Relaxed structures: P-3m1 PtS2(0001) on Fd-3m Ge(111)

4 cells of PtS2(0001) on 3 of Ge(111), with [2-1-10] along [1-21]; the film is strained by −2.6% and −2.6% in the plane and +3.8% along its normal. The learned potential PET-MAD placed the film on the substrate, for up to three pairs of terminations. DFT then relaxed up to 6 Å on each side of the interface, with the rest of the substrate held and the rest of the film rigid, and the same atoms of each slab alone.

The strained slab of P-3m1 PtS2(0001) alone (20 Pt and 40 S atoms), relaxed in r2SCAN+rVV10:
60
Lattice="0 6.9296 0 -6.0012 -3.4648 0 0 0 38.4" pbc="T T F"
S -5.007 -0.642 7.372
S -2.007 1.09 7.371
S -5.008 2.823 7.371
S -2.007 4.555 7.372
Pt -3.007 -0.643 8.663
Pt -0.006 1.089 8.662
Pt -3.006 2.821 8.662
Pt -0.006 4.554 8.662
S -4.007 1.09 9.931
S -1.006 2.823 9.929
S -4.007 4.554 9.93
S -1.006 6.288 9.93
S -5.005 -0.636 12.63
S -2.005 1.097 12.63
S -5.005 2.829 12.63
S -2.005 4.561 12.63
Pt -3.006 -0.634 13.91
Pt -0.005 1.098 13.91
Pt -3.006 2.83 13.91
Pt -0.005 4.563 13.91
S -4.006 1.099 15.19
S -1.006 2.831 15.19
S -4.006 4.564 15.19
S -1.006 6.296 15.19
S -5.005 -0.636 17.919
S -2.005 1.097 17.919
S -5.005 2.829 17.919
S -2.005 4.561 17.919
Pt -3.006 -0.634 19.198
Pt -0.005 1.098 19.198
Pt -3.006 2.83 19.198
Pt -0.005 4.563 19.198
S -4.006 1.099 20.479
S -1.006 2.831 20.479
S -4.006 4.564 20.479
S -1.006 6.296 20.479
S -5.005 -0.636 23.207
S -2.005 1.097 23.207
S -5.005 2.829 23.207
S -2.005 4.561 23.207
Pt -3.006 -0.634 24.486
Pt -0.005 1.098 24.486
Pt -3.006 2.83 24.486
Pt -0.005 4.563 24.486
S -4.006 1.099 25.767
S -1.006 2.831 25.767
S -4.006 4.564 25.767
S -1.006 6.296 25.767
S -5.007 -0.64 28.471
S -2.007 1.092 28.471
S -5.007 2.825 28.471
S -2.007 4.557 28.471
Pt -3.007 -0.641 29.739
Pt -0.007 1.091 29.739
Pt -3.007 2.823 29.739
Pt -0.007 4.556 29.739
S -4.008 1.092 31.029
S -1.007 2.825 31.029
S -4.008 4.557 31.029
S -1.007 6.289 31.029
